Relaxed structures from a DFT study of interstitial H in amorphous In-Ga-Zn oxide (In:Ga:Zn = 2:1:3)

They can include metastable forms and reference structures, such as a clean host or a free molecule. Learned potentials proposed many of the starting structures, and made any amorphous part.

A periodic cell (Ga12HIn24O90Zn36, charge +1), relaxed in HSE06:
163
Lattice="12.7144 0 0 0 12.7144 0 0 0 12.7144" pbc="T T T"
O 1.761 3.252 0.086
Zn 10.169 11.008 0.123
O 12.137 11.235 0.317
O 9.095 0.023 0.58
Zn 7.723 9.184 0.618
O 11.867 1.489 0.652
Zn 12.617 9.279 0.651
Zn 9.937 1.824 0.916
Zn 5.232 11.225 0.94
O 5.825 0.328 1.055
In 3.453 4.187 1.091
Zn 10.093 7.464 1.097
O 1.765 9.291 1.078
O 1.892 0.52 1.248
O 2.293 5.949 1.158
Zn 4.598 7.403 1.168
Ga 0.133 12.684 1.228
Zn 0.237 2.983 1.341
O 9.617 9.443 1.276
O 11.744 4.577 1.421
In 7.124 5.834 1.423
O 6.53 7.833 1.38
Ga 0.411 5.992 1.518
O 12.03 7.587 1.577
O 7.076 10.647 1.746
O 5.076 5.498 1.837
In 7.554 12.699 2.131
O 9.012 6.068 2.16
O 4.273 10.47 2.5
O 9.861 2.267 2.845
Zn 2.458 1.447 2.925
O 3.606 3.319 2.967
In 2.543 9.297 2.954
O 12.29 12.412 2.961
O 6.94 1.839 3.107
O 0.984 2.77 3.104
In 10.487 4.569 3.078
O 4.336 7.897 3.116
In 6.057 9.242 3.092
O 0.509 5.671 3.398
In 9.209 10.085 3.381
Zn 10.677 0.593 3.485
Ga 4.86 6.161 3.593
Zn 12.004 7.905 3.606
O 9.033 12.172 3.56
Zn 5.143 2.245 3.73
O 7.915 8.547 3.717
Ga 8.358 2.568 3.932
In 2.095 4.495 3.939
O 3.912 0.813 3.988
O 1.107 8.371 4.051
O 10.708 6.417 4.234
O 8.718 4.342 4.337
O 6.529 5.939 4.267
In 8.546 6.677 4.345
O 10.829 9.29 4.399
O 2.192 10.858 4.421
In 4.176 11.577 4.403
O 6.168 10.824 4.455
Zn 0.007 2.538 4.768
O 3.646 5.599 4.8
In 0.41 11.94 4.794
O 11.256 3.696 4.915
O 1.174 1.116 5.324
O 11.149 0.304 5.408
In 12.16 5.608 5.563
O 8.537 1.893 5.656
O 5.589 3.002 5.692
O 1.108 4.228 5.811
O 8.65 10.506 5.837
Zn 6.33 4.927 5.963
In 1.456 8.988 5.983
In 9.112 12.524 5.959
H 4.72 2.976 6.139
Zn 3.848 6.88 6.249
Ga 6.73 10.762 6.201
In 9.571 3.816 6.346
O 8.756 7.399 6.344
In 10.043 9.023 6.307
O 0.076 10.588 6.284
O 3.489 8.738 6.395
O 0.266 7.236 6.513
O 4.587 11.26 6.45
Zn 6.747 1.727 6.723
Ga 1.845 1.581 6.942
O 7.141 12.469 6.89
Zn 11.519 1.036 7.143
O 7.841 4.654 7.133
O 5.531 6.332 7.125
O 3.081 2.926 7.252
O 10.977 5.113 7.323
Ga 2.061 4.437 7.372
O 6.37 9.348 7.372
O 2.819 6.057 7.744
Ga 4.536 9.543 7.745
In 7.217 7.438 7.787
Ga 4.07 12.369 7.797
O 2.311 0.085 7.897
O 10.442 2.621 7.884
O 0.301 1.866 7.983
O 9.945 12.7 7.951
O 10.846 9.578 8.138
Ga 12.549 10.346 8.07
O 5.081 1.134 8.177
O 1.18 9.107 8.246
In 0.728 6.919 8.497
O 7.656 2.003 8.587
Zn 11.933 3.647 8.63
Zn 10.01 5.951 8.741
Zn 7.261 3.972 8.844
O 0.865 4.716 8.783
Zn 6.656 0.23 8.884
Ga 9.375 1.537 8.873
O 4.47 11.023 8.969
Zn 4.071 2.569 9.072
In 4.452 6.124 9.099
O 8.909 7.566 9.19
O 4.184 8.375 9.231
O 12.414 11.625 9.349
Zn 1.121 0.671 9.39
O 5.367 4.066 9.378
O 11.594 6.91 9.585
Zn 10.463 11.796 9.614
O 6.292 6.91 9.738
Zn 2.423 9.078 9.768
O 8.722 4.766 9.994
O 2.414 2.362 10.11
In 10.498 8.69 10.053
O 1.668 7.355 10.354
O 7.333 12.076 10.363
O 10.055 0.952 10.508
O 12.021 3.475 10.7
Zn 7.741 10.34 10.68
In 1.43 4.126 10.808
Zn 4.082 11.495 10.768
O 3.405 5.17 10.876
In 8.001 6.625 10.917
Zn 5.378 8.51 10.928
O 9.721 10.514 10.884
O 2.253 10.566 10.99
O 0.659 0.486 11.246
Zn 0.384 11.093 11.194
Zn 11.75 1.636 11.348
Zn 5.225 4.369 11.316
Zn 12.652 7.326 11.259
O 12.092 9.13 11.425
Zn 8.35 0.517 11.537
O 4.212 0.563 11.452
O 7.367 8.706 11.478
O 7.111 1.997 11.605
Zn 8.074 3.649 11.582
Zn 2.552 6.586 11.942
O 9.859 6.665 12.029
O 4.909 10.285 12.032
In 2.412 1.363 12.059
In 10.974 4.82 12.053
O 6.894 5.207 12.171
O 0.244 5.692 12.17
O 4 7.816 12.187
Ga 5.553 1.454 12.373
Zn 3.089 9.598 12.498
O 4.678 3.057 12.629
O 9.598 3.422 12.668

A periodic cell (Ga12HIn24O90Zn36, charge -1), relaxed in r2SCAN:
163
Lattice="12.7144 0 0 0 12.7144 0 0 0 12.7144" pbc="T T T"
O 1.718 3.262 0.102
Zn 10.163 11.033 0.118
O 12.135 11.239 0.321
O 9.093 0.018 0.571
Zn 12.61 9.284 0.636
O 11.801 1.504 0.666
Zn 7.801 9.048 0.659
Zn 5.249 11.166 0.893
O 5.866 0.256 0.953
Zn 9.858 1.864 0.972
Zn 4.832 7.36 1.034
O 1.775 9.318 1.021
In 3.43 4.189 1.101
O 2.239 5.958 1.097
Zn 10.105 7.433 1.119
Ga 0.098 12.713 1.229
O 1.872 0.525 1.261
Zn 0.191 2.989 1.347
O 9.688 9.446 1.265
O 11.704 4.57 1.38
O 6.717 7.61 1.41
In 7.175 5.454 1.51
Ga 0.382 5.96 1.471
O 12.059 7.588 1.538
O 7.067 10.567 1.685
O 4.969 5.511 1.799
H 7.33 3.8 2.098
In 7.557 12.626 2.141
O 9.116 6.091 2.165
O 4.287 10.502 2.482
Zn 2.437 1.444 2.943
O 9.696 2.353 2.874
In 2.588 9.252 2.897
O 3.563 3.26 2.966
O 4.384 7.927 3.011
O 12.212 12.481 2.956
O 0.923 2.739 3.114
In 10.419 4.528 3.073
In 6.119 9.198 3.085
O 6.873 1.562 3.205
O 0.488 5.651 3.358
In 9.377 10.086 3.377
Zn 10.626 0.756 3.498
Ga 4.852 6.187 3.543
Zn 12.092 7.82 3.58
O 9.099 12.153 3.557
O 8.011 8.612 3.715
Zn 5.106 2.239 3.868
In 2.071 4.471 3.932
O 3.859 0.795 4.037
Ga 8.028 2.687 4.038
O 1.208 8.26 4.028
O 10.741 6.432 4.233
O 6.495 6.099 4.309
In 8.564 6.698 4.304
O 8.683 4.415 4.438
O 11.012 9.3 4.372
O 2.131 10.822 4.39
In 4.163 11.547 4.395
O 6.168 10.766 4.484
O 3.621 5.616 4.74
Zn 12.675 2.503 4.792
In 0.361 11.953 4.772
O 11.245 3.694 4.921
O 1.18 1.12 5.34
O 6.159 3.053 5.319
O 11.184 0.357 5.398
In 12.137 5.613 5.573
O 8.629 1.907 5.667
O 1.09 4.263 5.818
O 8.802 10.483 5.832
Zn 6.34 4.884 5.918
In 1.465 9.037 5.931
In 9.124 12.556 5.911
Zn 3.85 6.862 6.195
Ga 6.918 10.648 6.152
O 8.845 7.429 6.305
O 3.501 8.71 6.328
In 10.239 8.972 6.297
O 0.032 10.605 6.297
In 9.537 3.829 6.369
O 4.401 11.213 6.446
O 0.101 7.359 6.505
Zn 6.679 1.73 6.642
O 7.124 12.412 6.824
Ga 1.827 1.575 6.971
O 5.492 6.272 7.1
Zn 11.496 1.056 7.16
O 7.874 4.872 7.235
O 3.024 2.931 7.31
O 10.99 5.102 7.346
O 6.399 9.276 7.286
Ga 2.039 4.448 7.385
O 2.764 6.105 7.707
In 7.27 7.305 7.714
Ga 4.569 9.58 7.651
Ga 4.056 12.386 7.777
O 10.412 2.627 7.919
O 9.935 12.688 7.939
O 2.295 0.09 7.967
O 0.274 1.877 8.006
O 5.092 1.162 8.076
Ga 12.568 10.369 8.1
O 1.219 9.139 8.221
O 10.872 9.585 8.198
O 7.621 2.002 8.534
In 0.712 6.957 8.468
Zn 11.91 3.657 8.639
Zn 6.631 0.161 8.796
Zn 7.256 3.965 8.834
O 0.836 4.747 8.788
Zn 9.996 5.925 8.754
Ga 9.331 1.516 8.87
O 4.665 11.09 8.942
Zn 4.064 2.571 9.037
In 4.437 6.128 9.061
O 8.9 7.533 9.189
O 4.189 8.433 9.158
Zn 1.095 0.715 9.437
O 5.361 4.055 9.361
O 12.413 11.664 9.364
O 11.601 6.9 9.594
Zn 10.437 11.762 9.598
O 6.272 6.933 9.705
Zn 2.447 9.098 9.744
O 8.749 4.757 10.011
O 2.402 2.374 10.116
In 10.465 8.653 10.106
O 1.7 7.38 10.343
O 7.393 12.086 10.291
O 10.037 0.928 10.5
O 12.002 3.45 10.681
Zn 7.702 10.357 10.73
Zn 4.095 11.506 10.707
In 1.402 4.146 10.814
O 3.396 5.182 10.849
Zn 5.394 8.531 10.832
In 7.959 6.622 10.936
O 9.71 10.508 10.909
O 2.27 10.596 10.949
Zn 0.391 11.111 11.201
O 0.635 0.501 11.293
Zn 5.193 4.359 11.303
Zn 12.687 7.349 11.256
O 4.199 0.56 11.392
Zn 11.693 1.636 11.367
O 12.134 9.157 11.396
Zn 8.34 0.518 11.54
O 7.085 1.985 11.545
O 7.367 8.708 11.494
Zn 8.022 3.643 11.556
Zn 2.575 6.606 11.944
In 10.926 4.831 11.993
O 9.868 6.736 11.988
O 4.927 10.276 11.956
In 2.423 1.385 12.074
O 6.839 5.192 12.11
O 0.205 5.679 12.108
O 4.048 7.82 12.14
Ga 5.542 1.435 12.338
Zn 3.115 9.592 12.455
O 4.599 3.009 12.587
O 9.582 3.388 12.59

A periodic cell (Ga12HIn24O90Zn36, charge -1), relaxed in HSE06:
163
Lattice="12.7144 0 0 0 12.7144 0 0 0 12.7144" pbc="T T T"
O 1.734 3.254 0.09
Zn 10.165 11.018 0.092
O 12.134 11.239 0.314
O 9.089 0.013 0.559
Zn 7.771 9.048 0.649
Zn 12.62 9.278 0.636
O 11.827 1.491 0.659
Zn 5.255 11.184 0.898
O 5.89 0.268 0.953
Zn 9.886 1.844 0.964
In 3.437 4.187 1.103
O 2.23 5.931 1.102
Zn 4.823 7.364 1.065
Zn 10.11 7.421 1.103
O 1.771 9.324 1.058
O 1.869 0.529 1.247
O 9.669 9.437 1.243
Ga 0.106 12.699 1.231
Zn 0.206 2.985 1.34
O 11.709 4.567 1.402
O 6.711 7.611 1.42
In 7.176 5.475 1.509
Ga 0.381 5.966 1.488
O 12.053 7.587 1.554
O 7.075 10.572 1.695
O 4.97 5.517 1.81
H 7.369 3.808 2.018
In 7.562 12.634 2.135
O 9.118 6.104 2.189
O 4.292 10.505 2.478
Zn 2.462 1.467 2.917
O 9.762 2.321 2.865
In 2.591 9.286 2.918
O 3.57 3.297 2.971
O 4.394 7.948 3.038
O 12.248 12.453 2.96
O 0.956 2.765 3.098
In 10.443 4.564 3.087
In 6.114 9.221 3.094
O 6.911 1.594 3.198
In 9.338 10.076 3.322
O 0.496 5.668 3.371
Zn 10.643 0.688 3.51
Ga 4.863 6.201 3.549
O 9.092 12.127 3.531
Zn 12.059 7.849 3.601
O 7.993 8.612 3.722
Zn 5.131 2.267 3.894
In 2.086 4.503 3.925
O 3.887 0.81 3.996
Ga 8.157 2.643 3.972
O 1.164 8.348 4.025
O 6.506 6.076 4.3
O 10.738 6.435 4.271
In 8.553 6.699 4.3
O 8.699 4.388 4.407
O 10.922 9.305 4.395
O 2.184 10.858 4.386
In 4.183 11.579 4.382
O 6.169 10.801 4.457
O 3.608 5.668 4.731
Zn 0.003 2.544 4.769
In 0.401 11.948 4.771
O 11.256 3.703 4.913
O 1.165 1.12 5.33
O 11.171 0.294 5.404
O 6.055 3.052 5.408
O 8.654 1.901 5.638
In 12.15 5.602 5.58
O 1.109 4.242 5.803
Zn 6.354 4.878 5.922
O 8.681 10.527 5.876
In 9.106 12.549 5.926
In 1.467 8.993 5.954
Zn 3.857 6.862 6.226
Ga 6.771 10.741 6.189
O 8.781 7.431 6.304
In 10.071 9.031 6.279
O 0.108 10.601 6.283
In 9.544 3.828 6.351
O 3.493 8.724 6.37
O 4.552 11.248 6.436
O 0.27 7.248 6.503
Zn 6.697 1.745 6.627
O 7.117 12.483 6.846
Ga 1.826 1.574 6.952
Zn 11.493 1.051 7.133
O 5.516 6.292 7.107
O 7.896 4.842 7.209
O 3.016 2.92 7.313
O 10.988 5.104 7.334
O 6.376 9.316 7.335
Ga 2.047 4.442 7.374
O 2.806 6.066 7.732
In 7.241 7.355 7.732
Ga 4.547 9.538 7.707
Ga 4.054 12.362 7.783
O 2.292 0.077 7.913
O 10.427 2.631 7.892
O 9.925 12.704 7.936
O 0.275 1.862 7.987
O 10.861 9.576 8.125
Ga 12.56 10.351 8.065
O 5.061 1.122 8.169
O 1.189 9.112 8.238
O 7.643 2.03 8.53
In 0.733 6.93 8.491
Zn 11.924 3.651 8.629
Zn 9.98 5.93 8.736
Zn 6.663 0.252 8.836
Zn 7.258 3.991 8.824
O 0.852 4.735 8.785
Ga 9.35 1.54 8.857
O 4.465 11.01 8.949
Zn 4.058 2.577 9.036
In 4.461 6.107 9.068
O 8.9 7.558 9.187
O 4.176 8.371 9.196
O 12.401 11.624 9.347
Zn 1.112 0.709 9.406
O 5.361 4.062 9.366
O 11.593 6.918 9.561
Zn 10.443 11.793 9.591
O 6.29 6.92 9.705
Zn 2.431 9.081 9.754
O 8.738 4.766 10
In 10.486 8.68 10.037
O 2.398 2.365 10.119
O 7.355 12.079 10.306
O 1.668 7.369 10.366
O 10.031 0.937 10.487
O 12.018 3.454 10.677
Zn 7.72 10.346 10.698
Zn 4.064 11.497 10.741
In 1.413 4.135 10.811
O 3.394 5.175 10.854
In 7.977 6.621 10.927
Zn 5.381 8.507 10.866
O 9.711 10.506 10.867
O 2.245 10.562 10.98
Zn 12.64 7.324 11.247
Zn 0.379 11.103 11.189
O 0.632 0.494 11.254
Zn 5.207 4.365 11.311
O 4.179 0.548 11.445
Zn 11.697 1.64 11.359
O 12.087 9.133 11.41
Zn 8.325 0.525 11.532
O 7.07 1.995 11.537
O 7.358 8.704 11.482
Zn 8.032 3.651 11.577
Zn 2.572 6.594 11.946
In 10.943 4.807 12.013
O 9.863 6.67 12.004
O 4.912 10.272 11.977
In 2.396 1.375 12.064
O 6.857 5.207 12.11
O 0.197 5.668 12.12
O 4.034 7.815 12.172
Ga 5.535 1.446 12.348
O 9.619 3.343 12.55
Zn 3.103 9.582 12.479
O 4.62 3.029 12.602

A periodic cell (Ga12HIn24O90Zn36, charge -1), relaxed in r2SCAN:
163
Lattice="12.7144 0 0 0 12.7144 0 0 0 12.7144" pbc="T T T"
O 1.693 3.257 0.102
Zn 10.174 10.989 0.142
O 12.143 11.224 0.346
O 9.1 12.686 0.594
O 11.808 1.478 0.676
Zn 7.822 9 0.682
Zn 12.612 9.258 0.664
Zn 5.315 11.225 0.88
Zn 9.866 1.813 0.989
In 3.383 4.248 1.049
Zn 4.885 7.402 1.041
O 5.944 0.321 1.088
O 2.191 5.994 1.104
O 1.777 9.356 1.054
Zn 10.059 7.333 1.164
O 1.877 0.547 1.299
O 9.711 9.378 1.286
Ga 0.115 12.697 1.257
Zn 0.188 2.964 1.367
O 11.697 4.549 1.411
Ga 0.343 5.956 1.474
O 6.731 7.61 1.487
O 12.018 7.571 1.555
In 7.067 5.277 1.69
O 7.116 10.559 1.664
O 4.922 5.551 1.806
O 9.023 5.934 2.167
In 7.64 12.551 2.232
O 4.351 10.547 2.461
O 6.807 3.344 2.556
O 9.666 2.327 2.877
O 3.478 3.386 2.93
In 2.626 9.356 2.923
Zn 2.478 1.501 2.969
O 4.386 7.981 3.046
O 12.244 12.492 2.986
O 0.912 2.76 3.137
In 10.413 4.469 3.104
In 6.158 9.213 3.086
O 0.46 5.725 3.38
In 9.456 10.006 3.391
Zn 10.657 0.773 3.533
H 7.184 1.064 3.518
Zn 5.175 2.574 3.576
Ga 4.801 6.238 3.561
Zn 12.136 7.776 3.614
O 9.239 12.061 3.582
O 4.108 0.942 3.824
O 8.04 8.582 3.758
In 2.024 4.533 3.946
Ga 7.916 2.753 3.967
O 1.217 8.374 4.036
O 10.721 6.406 4.218
O 6.476 6.033 4.254
In 8.555 6.655 4.338
O 2.239 10.961 4.349
In 4.268 11.693 4.327
O 6.252 10.824 4.441
O 8.708 4.432 4.501
O 11.04 9.236 4.462
Zn 12.702 2.483 4.825
O 3.588 5.66 4.77
In 0.432 11.976 4.784
O 11.254 3.657 4.947
O 1.29 1.143 5.32
O 6.192 2.989 5.253
O 11.242 0.374 5.427
O 8.611 1.879 5.582
In 12.084 5.59 5.608
O 1.077 4.268 5.839
Zn 6.366 4.843 5.9
O 8.775 10.478 5.891
In 9.153 12.539 5.903
In 1.463 9.002 5.977
Zn 3.863 6.867 6.248
Ga 6.872 10.679 6.168
In 10.163 8.955 6.344
O 0.131 10.64 6.326
In 9.518 3.758 6.379
O 8.819 7.379 6.352
O 3.501 8.722 6.375
O 4.522 11.255 6.388
O 0.148 7.301 6.516
Zn 6.688 1.683 6.593
O 7.149 12.428 6.848
Ga 1.855 1.581 6.988
O 5.504 6.236 7.115
Zn 11.522 1.016 7.208
O 7.856 4.806 7.248
O 3.04 2.946 7.337
O 6.394 9.267 7.295
Ga 2.039 4.452 7.396
O 10.957 5.07 7.374
Ga 4.575 9.556 7.684
Ga 4.082 12.373 7.745
O 2.776 6.096 7.752
In 7.252 7.286 7.765
O 10.423 2.588 7.931
O 2.323 0.084 7.961
O 0.302 1.861 8.022
O 9.948 12.658 7.951
O 5.1 1.149 8.104
Ga 12.576 10.36 8.112
O 10.881 9.568 8.211
O 1.206 9.106 8.254
O 7.643 1.987 8.531
In 0.701 6.935 8.499
Zn 11.906 3.639 8.651
Zn 6.66 0.194 8.824
O 0.835 4.728 8.807
Zn 9.966 5.9 8.778
Ga 9.343 1.484 8.891
Zn 7.247 3.932 8.859
O 4.586 11.051 8.927
Zn 4.073 2.556 9.057
In 4.437 6.092 9.105
O 8.88 7.504 9.238
O 4.202 8.396 9.192
O 5.359 4.035 9.413
O 12.417 11.646 9.385
Zn 1.134 0.694 9.453
O 11.584 6.879 9.607
Zn 10.44 11.732 9.619
O 6.269 6.876 9.766
Zn 2.454 9.074 9.768
O 2.427 2.347 10.145
O 8.72 4.728 10.055
In 10.458 8.633 10.122
O 7.374 12.055 10.31
O 1.687 7.362 10.369
O 10.032 0.893 10.525
O 11.994 3.413 10.687
Zn 4.101 11.5 10.71
In 1.395 4.125 10.827
Zn 7.693 10.329 10.76
O 3.397 5.165 10.923
Zn 5.394 8.518 10.863
O 9.7 10.482 10.929
In 7.945 6.572 11.015
O 2.28 10.578 10.964
Zn 0.401 11.093 11.225
O 0.66 0.48 11.306
Zn 12.664 7.326 11.279
Zn 11.708 1.595 11.379
Zn 5.211 4.33 11.354
O 12.127 9.138 11.419
O 4.226 0.501 11.521
O 7.069 1.947 11.543
O 7.362 8.673 11.522
Zn 8.33 0.478 11.572
Zn 8.017 3.597 11.594
In 10.913 4.782 12.013
Zn 2.567 6.631 11.966
O 9.862 6.688 12.021
O 4.952 10.288 11.972
In 2.442 1.376 12.111
O 0.171 5.65 12.114
O 6.846 5.115 12.248
O 4.043 7.838 12.171
Ga 5.562 1.437 12.43
Zn 3.133 9.621 12.497
O 4.57 2.987 12.625
O 9.574 3.346 12.625

A periodic cell (Ga12HIn24O90Zn36, charge -1), relaxed in HSE06:
163
Lattice="12.7144 0 0 0 12.7144 0 0 0 12.7144" pbc="T T T"
O 1.709 3.251 0.092
Zn 10.182 10.975 0.115
O 12.146 11.227 0.343
O 9.106 12.683 0.578
O 11.822 1.477 0.673
Zn 7.804 8.993 0.679
Zn 12.623 9.256 0.662
Zn 5.331 11.221 0.877
O 5.981 0.311 1.045
Zn 9.883 1.805 1.001
In 3.389 4.241 1.057
O 2.188 5.964 1.106
Zn 4.869 7.405 1.077
O 1.778 9.354 1.082
Zn 10.07 7.313 1.156
O 1.865 0.555 1.283
O 9.705 9.366 1.264
Ga 0.11 12.693 1.265
Zn 0.203 2.962 1.362
O 11.703 4.547 1.439
Ga 0.346 5.958 1.491
O 6.721 7.613 1.505
O 12.02 7.569 1.568
In 7.066 5.29 1.696
O 7.129 10.554 1.675
O 4.925 5.553 1.824
O 9.02 5.93 2.185
In 7.655 12.547 2.21
O 4.365 10.537 2.446
O 6.831 3.361 2.559
Zn 2.495 1.513 2.946
O 9.681 2.321 2.882
O 3.49 3.418 2.942
In 2.628 9.39 2.938
O 12.253 12.496 2.994
O 0.948 2.789 3.124
In 10.414 4.473 3.118
O 4.393 7.996 3.074
In 6.166 9.217 3.094
In 9.449 9.992 3.338
O 0.483 5.752 3.393
H 7.192 1.046 3.495
Zn 10.642 0.742 3.56
Zn 5.191 2.591 3.575
Ga 4.815 6.251 3.571
Zn 12.131 7.79 3.633
O 9.232 12.027 3.565
O 4.129 0.954 3.783
O 8.049 8.581 3.76
In 2.043 4.564 3.946
Ga 7.937 2.76 3.959
O 1.194 8.455 4.051
O 10.727 6.401 4.242
O 6.488 6.039 4.258
In 8.56 6.656 4.339
O 2.272 11.038 4.276
In 4.288 11.718 4.293
O 6.238 10.821 4.43
O 8.726 4.433 4.503
O 10.982 9.234 4.479
Zn 0.03 2.519 4.803
O 3.591 5.693 4.773
In 0.455 11.969 4.775
O 11.266 3.657 4.942
O 6.21 2.994 5.247
O 1.271 1.139 5.318
O 11.222 0.312 5.436
O 8.631 1.869 5.56
In 12.089 5.573 5.614
O 1.094 4.258 5.827
Zn 6.404 4.854 5.899
O 8.683 10.507 5.936
In 9.131 12.527 5.91
In 1.459 8.939 6.015
Ga 6.764 10.739 6.19
Zn 3.879 6.863 6.279
In 10.04 8.993 6.32
O 0.221 10.637 6.317
In 9.53 3.747 6.37
O 8.767 7.381 6.357
O 3.491 8.726 6.414
O 4.588 11.295 6.364
O 0.264 7.205 6.521
Zn 6.71 1.699 6.582
O 7.136 12.47 6.855
Ga 1.85 1.583 6.974
O 5.533 6.249 7.132
Zn 11.512 1.012 7.185
O 7.877 4.763 7.233
O 3.031 2.94 7.334
O 6.365 9.298 7.336
Ga 2.045 4.452 7.389
O 10.955 5.066 7.368
Ga 4.551 9.521 7.739
Ga 4.08 12.366 7.734
O 2.812 6.066 7.777
In 7.228 7.34 7.788
O 2.325 0.09 7.933
O 10.431 2.587 7.918
O 9.932 12.668 7.947
O 0.297 1.853 8.002
O 5.082 1.131 8.143
O 10.878 9.555 8.141
Ga 12.569 10.348 8.078
O 1.169 9.073 8.271
O 7.652 2 8.528
In 0.704 6.908 8.523
Zn 11.916 3.632 8.648
Zn 6.672 0.237 8.839
O 0.848 4.72 8.807
Zn 9.943 5.901 8.764
Ga 9.349 1.495 8.878
Zn 7.244 3.944 8.856
O 4.474 11.019 8.917
Zn 4.066 2.558 9.052
In 4.457 6.075 9.117
O 8.876 7.527 9.238
O 4.185 8.362 9.229
Zn 1.145 0.707 9.43
O 5.356 4.04 9.421
O 12.405 11.612 9.368
O 11.569 6.89 9.585
Zn 10.444 11.761 9.612
O 6.277 6.874 9.775
Zn 2.425 9.052 9.783
O 8.699 4.741 10.047
O 2.42 2.351 10.148
In 10.478 8.66 10.055
O 7.349 12.052 10.318
O 1.652 7.346 10.392
O 10.025 0.902 10.512
O 12.008 3.422 10.688
Zn 7.712 10.323 10.738
Zn 4.078 11.494 10.722
In 1.404 4.122 10.829
O 3.399 5.164 10.927
Zn 5.384 8.502 10.899
O 9.705 10.478 10.889
In 7.959 6.574 11.012
O 2.263 10.555 10.982
Zn 0.393 11.095 11.213
O 0.652 0.48 11.272
Zn 12.617 7.303 11.277
Zn 11.702 1.605 11.377
Zn 5.223 4.333 11.364
O 12.088 9.119 11.429
O 4.201 0.505 11.535
O 7.056 1.965 11.533
O 7.36 8.671 11.518
Zn 8.314 0.49 11.564
Zn 8.03 3.608 11.613
In 10.932 4.761 12.039
Zn 2.569 6.622 11.971
O 9.856 6.624 12.039
O 4.939 10.288 11.973
In 2.415 1.368 12.099
O 0.166 5.639 12.13
O 4.031 7.837 12.204
O 6.864 5.127 12.261
Ga 5.553 1.442 12.419
Zn 3.123 9.619 12.513
O 4.59 3.002 12.643
O 9.609 3.307 12.591
